Relaxed structures from a DFT study of a Si dangling bond (backed by one Ge, one O and one Si) near the interface of SiO2 on Si0.5Ge0.5(001) strained to Si

They can include metastable forms and reference structures, such as a clean host or a free molecule. Learned potentials proposed many of the starting structures, and made any amorphous part.

A reaction's end (Ge44H7O70Si89, net moment 1 μB), relaxed in r2SCAN:
210
Lattice="10.8886 0 0 0 10.8886 0 0.5626 0.159 30.5215" pbc="T T T"
O 2.87 8.176 0.111
O 8.402 2.675 0.223
Si 4.411 4.166 0.631
Si 1.711 7.106 0.61
Si 3.94 9.33 0.623
Si 7.314 1.545 0.765
Si 7.479 7.38 0.774
Si 9.12 9.105 0.753
Si 1.148 1.17 0.903
Si 9.429 3.782 0.898
Si 2.786 5.385 1.862
Ge 5.722 2.79 2.02
Si 8.297 5.514 1.98
Ge 0.125 8.237 1.959
Ge 5.598 8.243 1.957
Si 2.833 10.891 2.003
Si 8.264 10.808 2.126
Ge 10.864 2.605 2.334
Ge 4.186 6.763 3.313
Ge 4.218 1.407 3.371
Si 1.527 4.066 3.403
Ge 9.701 6.796 3.429
Si 1.476 9.562 3.421
Si 7.019 4.159 3.452
Si 6.866 9.548 3.494
Ge 9.508 1.215 3.677
Si 2.854 8.178 4.731
Si 2.88 2.769 4.797
Ge 0.155 5.385 4.847
Ge 5.551 5.425 4.822
Si 8.294 8.195 4.786
Si 8.249 2.783 4.898
Ge 5.521 10.893 4.877
Ge 0.138 10.786 4.953
Ge 1.543 1.378 6.23
Si 4.188 4.084 6.242
Ge 1.553 6.813 6.21
Ge 6.972 6.818 6.219
Si 4.137 9.501 6.216
Ge 6.923 1.392 6.285
Si 9.644 4.062 6.265
Si 9.595 9.464 6.286
Si 2.856 5.421 7.635
Si 8.285 5.4 7.621
Ge 5.566 8.207 7.623
Ge 11.021 8.154 7.649
Si 2.825 10.841 7.628
Si 8.273 10.855 7.644
Ge 0.145 2.739 7.662
Ge 5.55 2.772 7.681
Ge 4.154 1.347 9.028
Si 1.537 4.077 9.049
Ge 9.631 6.755 9.039
Si 1.497 9.518 9.047
Ge 9.621 1.341 9.063
Si 6.974 4.089 9.062
Ge 4.193 6.805 9.055
Si 6.936 9.538 9.051
Si 2.846 8.204 10.448
Si 8.286 8.165 10.396
Ge 5.541 10.882 10.447
Si 2.867 2.741 10.451
Si 8.296 2.75 10.47
Ge 5.592 5.413 10.471
Ge 11.023 5.372 10.454
Ge 11.012 10.835 10.476
Ge 1.534 6.772 11.841
Si 9.586 9.473 11.819
Ge 1.546 1.35 11.858
Ge 6.907 1.394 11.872
Si 4.212 4.064 11.866
Si 9.654 4.057 11.885
Ge 6.996 6.808 11.871
Si 4.16 9.564 11.858
Ge 10.955 8.11 13.205
Ge 5.578 8.241 13.203
Si 8.21 10.797 13.175
Ge 11.058 2.721 13.269
Si 2.903 5.407 13.253
Si 8.333 5.408 13.286
Si 2.856 10.882 13.322
Ge 5.555 2.787 13.371
Ge 9.593 1.24 14.506
Ge 4.261 6.844 14.626
Si 1.452 9.434 14.555
Si 1.586 4.071 14.653
Si 7.014 4.14 14.742
Si 6.907 9.534 14.675
Ge 4.167 1.388 14.823
Ge 9.639 6.772 14.756
Si 10.93 10.714 15.859
Si 8.366 2.652 15.97
Si 2.799 8.162 15.97
Ge 11.125 5.382 16.093
Ge 5.814 5.704 16.119
Si 8.27 8.232 16.076
Si 3.022 2.992 16.214
Ge 5.611 10.882 16.184
O 1.083 0.882 16.56
Si 10.077 3.602 17.243
Si 7.312 1.158 17.428
Si 4.232 4.596 17.357
Si 1.83 6.573 17.396
Si 3.977 9.59 17.369
Si 9.439 9.748 17.372
Si 0.805 1.996 17.703
O 2.299 2.647 17.707
Ge 6.957 7.172 17.769
O 3.068 5.627 17.916
O 8.411 10.921 17.922
H 3.065 10.536 18.071
O 5.017 3.962 18.639
H 9.659 3.986 18.604
O 6.812 1.996 18.741
O 1.119 7.202 18.722
O 9.998 8.955 18.702
Si 5.362 8.546 18.885
O 11.225 1.19 19.03
Si 6.329 3.4 19.387
O 7.556 4.47 19.421
Si 10.646 7.665 19.449
O 9.607 6.408 19.484
Si 8.023 6.022 19.655
O 5.968 9.843 19.725
O 4.808 7.516 20.052
Si 10.944 1.237 20.614
O 5.864 3.123 20.897
O 11.059 8.138 20.944
O 9.356 1.185 20.987
O 0.693 2.612 21.145
Si 5.668 10.414 21.214
O 0.725 10.784 21.248
O 4.67 0.792 21.265
O 7.758 6.309 21.252
O 3.276 2.969 21.534
Si 4.736 2.339 21.738
Si 4.603 7.679 21.653
O 7.062 10.908 21.844
O 1.613 4.985 21.871
Si 10.957 9.446 21.889
Si 1.792 3.364 22.047
O 3.07 7.288 21.992
Si 8.618 0.267 22.111
O 4.965 9.211 22.055
O 9.378 9.727 22.155
O 5.552 6.694 22.509
Si 7.04 6.1 22.693
Si 2.354 6.085 22.795
O 6.992 4.542 23.161
O 5.239 2.491 23.276
O 0.818 9.173 23.288
O 8.76 0.993 23.544
O 1.497 2.869 23.558
O 3.499 5.248 23.582
O 1.373 6.693 23.922
O 7.755 6.929 23.892
Si 6.215 3.477 24.113
H 1.931 3.308 24.295
Si 0.704 8.064 24.451
O 10.06 7.75 24.768
Si 8.132 1.215 25.005
O 7.224 2.558 24.981
Si 3.936 5.142 25.12
O 5.319 4.323 25.171
Si 8.634 7.201 25.219
O 7.256 10.794 25.434
O 2.714 4.305 25.8
O 4.106 6.596 25.787
O 1.405 8.606 25.787
O 9.373 1.444 26.021
O 8.813 5.804 26.045
O 7.993 8.338 26.189
O 5.481 8.85 26.202
Si 6.938 9.545 26.425
H 2.853 10.598 26.378
O 0.822 2.68 26.672
Si 4.597 7.672 26.894
Si 2.183 9.422 26.943
Si 2.099 3.568 27.092
Si 10.215 2.221 27.151
O 9.419 3.594 27.517
Si 9.045 5.175 27.517
O 3.301 8.39 27.549
O 3.272 2.632 27.699
O 5.454 4.158 27.889
O 6.978 10.148 27.935
O 5.474 6.841 27.988
O 1.135 9.924 28.076
O 5.494 1.454 28.237
O 1.719 4.697 28.184
O 10.269 5.982 28.241
O 10.422 1.175 28.378
Si 4.702 2.835 28.412
O 7.697 5.393 28.37
Si 6.109 5.48 28.592
Si 6.234 0.215 29.006
Si 0.663 5.513 29.102
Si 11.053 10.736 29.083
O 9.926 9.747 29.689
O 1.455 6.728 29.789
O 5.131 10.236 29.816
H 7.722 7.312 29.867
O 7.314 0.911 29.969
O 4.387 3.177 30.011
H 3.069 2.905 30.168
H 1.41 3.325 30.234
O 11.063 4.407 30.207
O 5.776 5.385 30.18
O 2.079 2.583 30.257
O 0.999 0.296 30.399

A reaction's end (Ge44H7O70Si89, net moment 1 μB), relaxed in r2SCAN:
210
Lattice="10.8886 0 0 0 10.8886 0 0.5626 0.159 30.5215" pbc="T T T"
O 2.869 8.176 0.111
O 8.402 2.676 0.223
Si 4.41 4.166 0.631
Si 1.71 7.106 0.609
Si 3.939 9.33 0.623
Si 7.313 1.545 0.765
Si 7.478 7.381 0.774
Si 9.119 9.106 0.753
Si 1.147 1.171 0.903
Si 9.428 3.782 0.898
Si 2.785 5.385 1.862
Ge 5.722 2.79 2.02
Si 8.296 5.514 1.98
Ge 0.124 8.238 1.959
Ge 5.596 8.243 1.957
Si 2.832 10.892 2.003
Si 8.263 10.808 2.126
Ge 10.864 2.606 2.335
Ge 4.185 6.763 3.313
Ge 4.217 1.408 3.371
Si 1.526 4.066 3.403
Ge 9.701 6.796 3.429
Si 1.475 9.562 3.421
Si 7.018 4.16 3.452
Si 6.865 9.549 3.495
Ge 9.507 1.216 3.677
Si 2.853 8.179 4.731
Si 2.879 2.77 4.797
Ge 0.154 5.386 4.847
Ge 5.551 5.425 4.822
Si 8.293 8.195 4.786
Si 8.249 2.784 4.898
Ge 5.52 10.893 4.877
Ge 0.137 10.787 4.953
Ge 1.543 1.378 6.23
Si 4.187 4.085 6.242
Ge 1.553 6.813 6.21
Ge 6.972 6.819 6.219
Si 4.136 9.502 6.216
Ge 6.923 1.393 6.285
Si 9.643 4.062 6.265
Si 9.594 9.465 6.286
Si 2.856 5.421 7.635
Si 8.285 5.4 7.621
Ge 5.565 8.207 7.623
Ge 11.021 8.154 7.649
Si 2.825 10.841 7.628
Si 8.273 10.856 7.644
Ge 0.145 2.74 7.662
Ge 5.55 2.773 7.681
Ge 4.154 1.347 9.028
Si 1.537 4.078 9.049
Ge 9.63 6.755 9.039
Si 1.497 9.518 9.047
Ge 9.62 1.342 9.063
Si 6.973 4.089 9.062
Ge 4.193 6.805 9.055
Si 6.936 9.538 9.051
Si 2.846 8.205 10.448
Si 8.286 8.165 10.396
Ge 5.54 10.882 10.447
Si 2.867 2.742 10.451
Si 8.295 2.75 10.47
Ge 5.592 5.414 10.471
Ge 11.023 5.373 10.454
Ge 11.011 10.835 10.475
Ge 1.534 6.772 11.841
Si 9.586 9.473 11.819
Ge 1.546 1.351 11.858
Ge 6.906 1.394 11.872
Si 4.212 4.064 11.866
Si 9.654 4.057 11.885
Ge 6.996 6.809 11.871
Si 4.16 9.564 11.857
Ge 10.955 8.11 13.206
Ge 5.578 8.241 13.203
Si 8.21 10.797 13.174
Ge 11.058 2.721 13.269
Si 2.903 5.407 13.253
Si 8.333 5.408 13.285
Si 2.856 10.882 13.322
Ge 5.555 2.787 13.371
Ge 9.593 1.24 14.506
Ge 4.262 6.844 14.626
Si 1.453 9.435 14.555
Si 1.587 4.071 14.653
Si 7.014 4.14 14.742
Si 6.908 9.534 14.675
Ge 4.167 1.388 14.823
Ge 9.64 6.772 14.756
Si 10.93 10.714 15.859
Si 8.367 2.652 15.97
Si 2.799 8.162 15.97
Ge 11.126 5.382 16.093
Ge 5.814 5.705 16.119
Si 8.271 8.232 16.076
Si 3.022 2.992 16.215
Ge 5.612 10.882 16.183
O 1.082 0.882 16.56
Si 10.077 3.602 17.243
Si 7.313 1.158 17.427
Si 4.233 4.596 17.357
Si 1.83 6.573 17.396
Si 3.978 9.59 17.368
Si 9.44 9.748 17.372
Si 0.805 1.996 17.704
O 2.299 2.647 17.707
Ge 6.957 7.172 17.769
O 3.069 5.627 17.916
O 8.412 10.921 17.921
H 3.066 10.537 18.071
O 5.018 3.963 18.639
H 9.659 3.987 18.603
O 6.813 1.997 18.741
O 1.119 7.202 18.722
O 9.999 8.956 18.703
Si 5.362 8.546 18.885
O 11.226 1.19 19.031
Si 6.33 3.4 19.387
O 7.556 4.47 19.422
Si 10.647 7.665 19.449
O 9.608 6.408 19.484
Si 8.024 6.022 19.655
O 5.968 9.842 19.725
O 4.808 7.516 20.051
Si 10.945 1.236 20.614
O 5.864 3.122 20.896
O 11.059 8.137 20.945
O 9.356 1.184 20.987
O 0.693 2.611 21.147
Si 5.668 10.413 21.215
O 0.725 10.783 21.249
O 4.67 0.791 21.265
O 7.759 6.309 21.252
O 3.277 2.969 21.534
Si 4.736 2.339 21.738
Si 4.603 7.678 21.652
O 7.062 10.906 21.844
O 1.613 4.983 21.872
Si 10.957 9.445 21.889
Si 1.792 3.362 22.048
O 3.07 7.287 21.991
Si 8.618 0.266 22.112
O 4.965 9.21 22.055
O 9.379 9.726 22.155
O 5.552 6.692 22.508
Si 7.04 6.099 22.692
Si 2.354 6.084 22.795
O 6.993 4.541 23.16
O 5.24 2.491 23.275
O 0.818 9.171 23.288
O 8.761 0.992 23.544
O 1.5 2.868 23.558
O 3.5 5.248 23.582
O 1.373 6.692 23.922
O 7.754 6.929 23.892
Si 6.216 3.478 24.112
H 1.934 3.308 24.296
Si 0.704 8.062 24.451
O 10.06 7.748 24.767
Si 8.132 1.215 25.005
O 7.225 2.557 24.981
Si 3.937 5.142 25.12
O 5.321 4.323 25.17
Si 8.633 7.2 25.219
O 7.256 10.794 25.435
O 2.715 4.305 25.8
O 4.107 6.597 25.787
O 1.404 8.603 25.788
O 9.374 1.444 26.021
O 8.811 5.804 26.045
O 7.993 8.338 26.189
O 5.481 8.85 26.202
Si 6.938 9.545 26.425
H 2.85 10.597 26.376
O 0.821 2.68 26.672
Si 4.597 7.671 26.894
Si 2.182 9.421 26.944
Si 2.099 3.568 27.091
Si 10.215 2.221 27.15
O 9.419 3.593 27.516
Si 9.045 5.175 27.516
O 3.301 8.389 27.55
O 3.272 2.631 27.699
O 5.454 4.158 27.889
O 6.978 10.148 27.935
O 5.474 6.84 27.988
O 1.134 9.922 28.077
O 5.494 1.454 28.237
O 1.72 4.696 28.184
O 10.27 5.981 28.24
O 10.422 1.175 28.378
Si 4.702 2.834 28.412
O 7.697 5.393 28.37
Si 6.109 5.48 28.593
Si 6.233 0.215 29.006
Si 0.663 5.513 29.101
Si 11.053 10.736 29.083
O 9.925 9.748 29.689
O 1.455 6.728 29.789
O 5.131 10.236 29.816
H 7.72 7.314 29.868
O 7.314 0.911 29.969
O 4.386 3.177 30.011
H 3.07 2.905 30.168
H 1.41 3.324 30.233
O 11.062 4.408 30.207
O 5.776 5.385 30.18
O 2.079 2.583 30.257
O 0.999 0.296 30.4

A reaction's end (Ge44H7O70Si89, net moment 1 μB), relaxed in r2SCAN:
210
Lattice="10.8886 0 0 0 10.8886 0 0.5626 0.159 30.5215" pbc="T T T"
H 0.861 4.026 0.017
O 2.853 8.159 0.105
O 8.341 2.666 0.232
Si 1.693 7.069 0.554
Si 3.941 9.292 0.62
Si 4.486 4.124 0.667
Si 1.419 1.17 0.799
Si 7.261 1.527 0.755
Si 9.378 3.807 0.801
Si 7.535 7.354 0.759
Si 9.188 9.119 0.767
Si 2.838 5.378 1.823
Ge 5.631 8.207 1.935
Si 8.303 5.498 2.027
Ge 0.172 8.212 1.978
Ge 0.101 2.641 2.121
Ge 5.763 2.776 2.105
Si 2.85 10.792 2.083
Si 8.276 10.816 2.11
Ge 4.191 6.755 3.311
Ge 4.23 1.376 3.388
Si 1.555 4.083 3.365
Ge 9.728 6.786 3.441
Ge 9.613 1.283 3.536
Si 7.029 4.166 3.519
Si 1.497 9.506 3.488
Si 6.879 9.544 3.478
Si 2.886 2.765 4.789
Ge 0.195 5.381 4.848
Ge 5.55 5.447 4.848
Si 2.897 8.152 4.785
Si 8.31 8.19 4.795
Si 8.339 2.769 4.878
Ge 0.14 10.823 4.919
Ge 5.546 10.885 4.887
Ge 1.553 1.38 6.227
Si 4.197 4.08 6.243
Ge 1.582 6.793 6.236
Ge 6.984 6.823 6.233
Si 4.168 9.505 6.242
Ge 6.978 1.387 6.258
Si 9.688 4.066 6.271
Si 9.616 9.489 6.269
Si 8.314 5.407 7.625
Ge 0.157 8.168 7.637
Si 2.845 10.853 7.635
Ge 0.174 2.738 7.679
Ge 5.592 2.769 7.659
Si 2.878 5.405 7.663
Ge 5.59 8.209 7.65
Si 8.299 10.86 7.656
Ge 4.186 1.358 9.022
Ge 9.657 6.769 9.036
Si 1.516 9.525 9.05
Ge 9.643 1.345 9.074
Si 1.556 4.073 9.074
Si 6.993 4.093 9.061
Ge 4.213 6.803 9.069
Si 6.957 9.547 9.067
Si 8.308 8.168 10.404
Si 2.897 2.739 10.461
Si 8.311 2.753 10.476
Ge 5.613 5.414 10.479
Ge 11.038 5.383 10.46
Si 2.86 8.206 10.456
Ge 11.032 10.838 10.484
Ge 5.556 10.891 10.455
Si 9.603 9.479 11.825
Ge 1.568 1.352 11.863
Ge 6.918 1.404 11.88
Si 4.23 4.07 11.876
Si 9.668 4.066 11.889
Ge 1.545 6.779 11.852
Ge 7.014 6.813 11.875
Si 4.174 9.569 11.861
Ge 10.963 8.114 13.217
Ge 5.591 8.243 13.204
Si 8.223 10.805 13.176
Ge 11.075 2.726 13.268
Si 2.915 5.412 13.26
Si 8.347 5.414 13.293
Si 2.87 10.884 13.33
Ge 5.567 2.794 13.382
Ge 9.607 1.247 14.504
Ge 4.274 6.848 14.628
Si 1.463 9.44 14.561
Si 1.597 4.074 14.658
Si 7.025 4.147 14.749
Si 6.918 9.54 14.674
Ge 4.177 1.394 14.829
Ge 9.645 6.778 14.767
Si 10.938 10.719 15.862
Si 8.38 2.657 15.969
Si 2.809 8.166 15.97
Ge 11.133 5.384 16.096
Ge 5.818 5.708 16.125
Si 8.267 8.236 16.083
Si 3.027 2.991 16.225
Ge 5.622 10.886 16.182
O 1.084 0.888 16.568
Si 10.084 3.607 17.249
Si 7.322 1.163 17.423
Si 4.239 4.595 17.364
Si 1.838 6.577 17.394
Si 3.978 9.605 17.362
Si 9.443 9.75 17.371
Si 0.806 1.999 17.716
O 2.302 2.648 17.716
Ge 6.939 7.188 17.775
O 3.074 5.63 17.913
O 8.417 10.925 17.919
H 3.059 10.559 18.045
O 5.02 3.967 18.649
H 9.657 3.993 18.606
O 6.819 2.005 18.728
O 1.124 7.207 18.714
O 10.006 8.958 18.697
Si 5.332 8.557 18.897
O 11.214 1.194 19.036
Si 6.335 3.401 19.39
O 7.555 4.478 19.418
O 9.606 6.405 19.449
Si 10.647 7.661 19.44
Si 8.021 6.032 19.637
O 5.936 9.844 19.745
O 4.733 7.53 20.039
Si 10.938 1.221 20.625
O 5.88 3.099 20.895
O 11.05 8.118 20.937
O 9.35 1.166 21.002
O 0.695 2.587 21.166
O 7.75 6.355 21.219
Si 5.654 10.394 21.249
O 0.722 10.759 21.234
O 4.674 0.784 21.329
O 3.286 2.967 21.512
Si 4.555 7.657 21.649
Si 4.744 2.346 21.756
O 1.607 4.948 21.899
Si 10.956 9.425 21.884
O 7.061 10.869 21.861
O 3.034 7.26 22.022
Si 8.615 0.242 22.127
Si 1.806 3.331 22.062
O 4.945 9.18 22.069
O 9.379 9.705 22.154
O 5.512 6.638 22.451
Si 7.027 6.127 22.657
Si 2.326 6.054 22.835
O 7.042 4.57 23.127
O 5.232 2.564 23.288
O 0.821 9.148 23.276
O 8.753 0.962 23.56
O 1.547 2.801 23.564
O 3.462 5.234 23.647
O 7.694 7.025 23.829
O 1.303 6.656 23.924
Si 6.247 3.536 24.101
H 2.039 3.17 24.305
Si 0.666 8.045 24.443
O 10.01 7.779 24.747
Si 8.101 1.22 25.007
O 7.239 2.589 24.952
O 5.403 4.427 25.159
Si 3.947 5.116 25.174
Si 8.566 7.253 25.172
O 7.178 10.826 25.427
O 1.386 8.573 25.768
O 2.845 4.135 25.854
O 8.685 5.826 25.947
O 4.02 6.575 25.852
O 9.324 1.446 26.04
O 7.946 8.386 26.161
O 5.429 8.832 26.208
H 2.827 10.595 26.29
Si 6.868 9.571 26.417
O 0.795 2.659 26.641
Si 4.531 7.675 26.928
Si 2.144 9.445 26.894
Si 10.177 2.267 27.132
Si 2.017 3.6 27.133
O 9.414 3.674 27.441
Si 8.947 5.234 27.43
O 3.247 8.436 27.562
O 5.236 4.17 27.933
O 1.447 4.889 27.909
O 6.897 10.186 27.924
O 3.037 2.712 28.031
O 5.387 6.853 28.043
O 1.056 9.989 27.963
O 10.092 6.177 28.126
O 5.325 1.444 28.196
O 7.574 5.346 28.263
O 10.359 1.248 28.392
Si 4.564 2.827 28.561
Si 6.006 5.454 28.588
Si 6.124 0.254 28.979
Si 11.381 5.652 28.962
Si 11.085 10.83 29.039
O 10.011 9.838 29.745
O 1.351 6.774 29.754
O 5.076 10.236 29.821
H 7.809 7.253 29.851
O 7.197 0.963 29.953
O 10.73 4.593 30.025
O 1.187 0.426 30.219
O 4.606 3.032 30.173
O 5.811 5.365 30.2
H 2.66 3.302 30.435
O 2.382 4.239 30.418

A reaction's end (Ge44H7O70Si89, net moment 1 μB), relaxed in r2SCAN:
210
Lattice="10.8886 0 0 0 10.8886 0 0.5626 0.159 30.5215" pbc="T T T"
O 0.22 0.05 0.018
O 2.864 8.207 0.097
O 8.388 2.667 0.255
Si 4.48 4.128 0.543
Si 1.698 7.123 0.523
H 1.723 4.354 0.581
Si 3.942 9.35 0.603
Si 1.188 1.171 0.703
Si 9.119 9.063 0.739
Si 7.312 1.525 0.766
Si 9.421 3.82 0.836
Si 7.474 7.334 0.779
Si 2.595 5.162 1.546
Ge 0.131 8.206 1.95
Ge 5.591 8.223 1.933
Ge 5.723 2.774 2.027
Si 8.274 5.487 2.025
Si 2.786 10.883 1.972
Si 8.28 10.79 2.115
Ge 0.077 2.647 2.177
Ge 4.194 1.386 3.338
Ge 4.183 6.775 3.322
Si 1.532 4.069 3.407
Ge 9.707 6.777 3.428
Si 1.471 9.55 3.409
Si 6.985 4.147 3.481
Si 6.862 9.54 3.485
Ge 9.592 1.265 3.551
Si 2.845 8.181 4.744
Si 2.887 2.762 4.793
Ge 5.527 5.429 4.835
Si 8.299 8.184 4.789
Si 8.294 2.753 4.858
Ge 0.17 5.391 4.853
Ge 0.131 10.812 4.913
Ge 5.511 10.895 4.856
Ge 1.538 1.377 6.219
Si 4.179 4.081 6.249
Ge 1.551 6.819 6.222
Ge 6.968 6.821 6.222
Si 4.14 9.512 6.216
Ge 6.938 1.387 6.25
Si 9.652 4.058 6.25
Si 9.6 9.488 6.266
Si 2.851 5.422 7.647
Si 8.292 5.4 7.618
Ge 5.562 8.21 7.627
Ge 11.02 8.172 7.644
Si 2.826 10.853 7.63
Si 8.273 10.861 7.641
Ge 0.148 2.736 7.661
Ge 5.57 2.769 7.665
Ge 4.165 1.356 9.022
Ge 9.634 6.765 9.033
Si 1.497 9.528 9.049
Ge 9.621 1.345 9.063
Si 1.53 4.079 9.056
Si 6.975 4.093 9.062
Ge 4.192 6.807 9.06
Si 6.935 9.544 9.052
Si 8.285 8.167 10.398
Ge 5.539 10.889 10.45
Si 2.872 2.745 10.451
Si 8.295 2.752 10.472
Ge 5.593 5.418 10.473
Ge 11.019 5.381 10.456
Si 2.844 8.209 10.452
Ge 11.011 10.843 10.479
Ge 1.529 6.779 11.845
Si 9.584 9.48 11.819
Ge 1.546 1.358 11.859
Ge 6.904 1.401 11.875
Si 4.211 4.072 11.869
Si 9.65 4.065 11.887
Ge 6.994 6.814 11.874
Si 4.158 9.571 11.86
Ge 10.95 8.115 13.21
Ge 5.574 8.246 13.205
Si 8.209 10.805 13.178
Ge 11.055 2.728 13.271
Si 2.9 5.414 13.256
Si 8.33 5.414 13.291
Si 2.853 10.888 13.326
Ge 5.552 2.794 13.374
Ge 9.589 1.248 14.512
Ge 4.256 6.852 14.629
Si 1.446 9.442 14.559
Si 1.581 4.078 14.655
Si 7.009 4.146 14.748
Si 6.906 9.539 14.677
Ge 4.163 1.395 14.824
Ge 9.635 6.778 14.762
Si 10.925 10.719 15.867
Si 8.361 2.659 15.979
Si 2.791 8.168 15.974
Ge 11.121 5.386 16.098
Ge 5.808 5.712 16.122
Si 8.264 8.236 16.082
Si 3.015 2.997 16.216
Ge 5.607 10.887 16.183
O 1.078 0.884 16.569
Si 10.076 3.604 17.251
Si 7.304 1.161 17.434
Si 4.224 4.602 17.358
Si 1.82 6.581 17.404
Si 3.973 9.597 17.367
Si 9.434 9.75 17.38
Si 0.803 1.997 17.717
O 2.296 2.652 17.708
Ge 6.95 7.175 17.773
O 3.06 5.633 17.915
O 8.405 10.926 17.922
H 3.061 10.546 18.066
O 5.008 3.961 18.633
H 9.664 3.996 18.61
O 6.794 1.992 18.745
O 1.108 7.207 18.729
O 9.993 8.959 18.708
Si 5.354 8.551 18.884
O 11.227 1.195 19.044
Si 6.319 3.401 19.387
O 7.551 4.464 19.39
O 9.596 6.415 19.488
Si 10.638 7.67 19.465
Si 8.015 6.013 19.656
O 5.966 9.845 19.715
O 4.786 7.523 20.04
Si 10.947 1.238 20.633
O 5.854 3.144 20.898
O 9.357 1.184 20.996
O 11.049 8.143 20.957
O 4.675 0.804 21.239
O 0.699 2.61 21.161
O 7.735 6.271 21.247
Si 5.665 10.419 21.206
O 0.726 10.781 21.259
O 3.273 2.973 21.556
Si 4.583 7.686 21.644
Si 4.736 2.343 21.744
O 7.062 10.899 21.834
O 1.6 4.988 21.895
Si 10.956 9.448 21.912
O 3.053 7.29 21.982
O 4.946 9.22 22.037
Si 8.613 0.27 22.123
Si 1.789 3.368 22.075
O 9.379 9.732 22.173
O 5.536 6.701 22.49
Si 7.015 6.096 22.695
Si 2.351 6.093 22.81
O 6.95 4.553 23.203
O 5.256 2.462 23.273
O 0.819 9.176 23.308
O 8.74 1.004 23.549
O 1.492 2.869 23.58
O 3.503 5.256 23.584
O 7.75 6.96 23.85
O 1.393 6.712 23.948
Si 6.191 3.462 24.144
H 1.861 3.341 24.334
Si 0.706 8.072 24.482
O 10.06 7.736 24.76
Si 8.14 1.219 25.026
O 7.216 2.553 25.006
Si 3.895 5.132 25.135
O 5.248 4.261 25.192
Si 8.627 7.184 25.188
O 7.28 10.787 25.459
O 2.622 4.365 25.8
O 4.127 6.584 25.792
O 1.383 8.625 25.826
O 9.404 1.452 26.01
O 8.769 5.753 25.956
O 7.995 8.309 26.177
O 5.489 8.846 26.214
Si 6.955 9.525 26.433
H 2.848 10.592 26.444
O 0.867 2.636 26.743
Si 4.617 7.655 26.904
Si 2.183 9.409 26.997
Si 2.135 3.564 27.127
Si 10.239 2.202 27.171
Si 9.112 5.181 27.435
O 9.441 3.588 27.497
O 3.423 2.701 27.569
O 3.312 8.362 27.563
O 5.641 4.136 27.862
O 10.409 6.01 27.975
O 5.515 6.822 27.984
O 7.013 10.1 27.954
O 5.563 1.426 28.16
O 1.154 9.9 28.159
O 1.781 4.654 28.263
O 10.372 1.116 28.38
Si 4.813 2.837 28.36
O 7.817 5.477 28.359
Si 6.221 5.481 28.569
Si 6.256 0.205 28.98
Si 0.668 5.544 29.029
Si 10.999 10.692 29.114
O 1.433 6.804 29.698
O 9.862 9.657 29.659
O 5.142 10.248 29.805
O 2.165 2.157 29.89
O 4.539 3.147 29.95
H 7.743 7.291 29.868
O 7.317 0.897 29.973
H 2.912 2.765 29.991
O 10.78 4.638 30.108
O 5.891 5.377 30.163
